Relaxed point defects in Hf2ZrN2 (R-3m)

Each is one defect in a periodic cell, named by the atoms that it adds and removes. Nearby atoms may have rearranged, and its site needn't be the most stable one. Unless it was free, the lattice is the bulk crystal's, which may come from another functional.

One interstitial O atom (Hf26N26OZr13), relaxed in r2SCAN with the lattice free:
66
Lattice="-4.8368 -4.6543 7.8118 -6.4491 1.8617 -7.8118 1.6123 -6.5159 -7.8118" pbc="T T T"
O -6.44 -5.574 -11.723
Hf -4.847 -4.656 -10.438
N -6.44 -5.574 -9.078
N -3.211 -5.567 -9.144
N -4.818 -2.786 -9.139
Zr -8.054 -6.507 -7.803
Zr -4.824 -6.506 -7.803
Zr -1.606 -6.504 -7.831
Zr -6.44 -3.709 -7.803
Zr -3.215 -3.716 -7.814
Zr -4.83 -0.921 -7.82
N 0.01 -7.436 -6.557
N -9.668 -7.429 -6.49
N -6.44 -7.435 -6.472
N -3.219 -7.443 -6.49
N -8.051 -4.643 -6.472
N -4.828 -4.644 -6.472
N -1.594 -4.638 -6.496
N -6.432 -1.85 -6.49
N -3.216 -1.854 -6.484
N -4.827 0.932 -6.496
Hf -8.074 -8.379 -5.173
Hf -4.831 -8.377 -5.182
Hf -1.583 -8.354 -5.196
Hf -9.671 -5.566 -5.182
Hf -6.44 -5.574 -5.17
Hf -3.193 -5.587 -5.173
Hf 0.011 -5.597 -5.196
Hf -8.052 -2.756 -5.173
Hf -4.817 -2.78 -5.182
Hf -1.595 -2.782 -5.191
Hf -6.46 0.022 -5.196
Hf -3.22 0.004 -5.191
Hf -1.603 -0.92 -2.653
Hf -6.436 -9.287 -2.641
Hf -3.193 -9.285 -2.649
Hf -8.048 -6.512 -2.632
Hf -4.823 -6.498 -2.632
Hf -1.582 -6.516 -2.626
Hf -9.657 -3.72 -2.641
Hf -6.448 -3.712 -2.632
Hf -3.226 -3.714 -2.641
Hf 0.01 -3.738 -2.649
Hf -8.053 -0.897 -2.626
Hf -4.849 -0.907 -2.649
N -4.827 -10.229 -1.35
N 0.009 -1.851 -1.35
N -3.215 -1.85 -1.35
N -6.437 -7.438 -1.339
N -3.215 -7.426 -1.327
N -8.056 -4.644 -1.339
N -4.826 -4.639 -1.339
N -1.611 -4.643 -1.332
N -9.66 -1.857 -1.332
N -6.448 -1.856 -1.327
Zr -3.212 -11.157 -0.019
Zr -4.825 -8.368 -0.008
Zr -6.44 -5.574 -0.005
Zr -3.212 -5.573 -0.003
Zr -8.054 -2.78 -0.003
Zr -4.827 -2.778 -0.008
Zr -1.602 -2.785 -0.019
N -4.824 -6.504 1.328
N -6.442 -3.71 1.328
N -3.224 -3.708 1.316
Hf -4.831 -4.636 2.621
